Relaxed crystal structures

Ca2Pt4GaGe3 (P-4m2), relaxed in r2SCAN:
{"group": "P-4m2", "cell": {"a": 4.223, "c": 10.45}, "sites": [["Ca", "2g", 0, 0.5, 0.2518], ["Pt", "1a", 0, 0, 0], ["Pt", "1b", 0.5, 0.5, 0], ["Pt", "2g", 0, 0.5, 0.6334], ["Ga", "1c", 0.5, 0.5, 0.5], ["Ge", "1d", 0, 0, 0.5], ["Ge", "2g", 0, 0.5, 0.8668]]}

CaPt2AlSi (P4/nmm), relaxed in r2SCAN:
{"group": "P4/nmm", "origin": 2, "cell": {"a": 4.146, "c": 10.418}, "sites": [["Ca", "2c", 0.25, 0.25, 0.2446], ["Pt", "2a", 0.75, 0.25, 0], ["Pt", "2c", 0.25, 0.25, 0.642], ["Al", "2b", 0.75, 0.25, 0.5], ["Si", "2c", 0.25, 0.25, 0.8729]]}

Ca3Pt2Bi3 (Cmcm), relaxed in r2SCAN:
{"group": "Cmcm", "cell": {"a": 4.695, "b": 11.298, "c": 15.793}, "sites": [["Ca", "4c", 0, 0.1412, 0.25], ["Ca", "8f", 0, 0.417, 0.1116], ["Pt", "8f", 0, 0.3061, 0.6094], ["Bi", "4c", 0, 0.845, 0.25], ["Bi", "8f", 0, 0.1318, 0.0321]]}

NaCaPt2Ge (Cc), relaxed in r2SCAN:
{"group": "Cc", "cell": {"a": 9.556, "b": 5.689, "c": 7.656, "beta": 101.43}, "sites": [["Ca", "4a", 0.1523, 0.1303, 0.1532], ["Na", "4a", 0.8533, 0.8724, 0.8523], ["Pt", "4a", 0.1334, 0.3665, 0.5049], ["Pt", "4a", 0.8747, 0.6338, 0.5038], ["Ge", "4a", 0.0033, 0.615, 0.2548]]}

NaCaPt2Ge (C2), relaxed in r2SCAN:
{"group": "C2", "cell": {"a": 9.572, "b": 5.706, "c": 7.647, "beta": 101.45}, "sites": [["Ca", "4c", 0.1495, 0.13, 0.8894], ["Na", "4c", 0.8501, 0.8732, 0.5895], ["Pt", "4c", 0.1266, 0.3603, 0.247], ["Pt", "4c", 0.868, 0.6288, 0.2451], ["Ge", "2a", 0, 0.6177, 0], ["Ge", "2b", 0, 0.3915, 0.5]]}

Ca2Pt2Ga (C2/c), relaxed in LDA:
{"group": "C2/c", "cell": {"a": 9.64, "b": 5.537, "c": 7.671, "beta": 102.77}, "sites": [["Ca", "8f", 0.1494, 0.1377, 0.1495], ["Pt", "8f", 0.1305, 0.3661, 0.503], ["Ga", "4e", 0, 0.6318, 0.25]]}
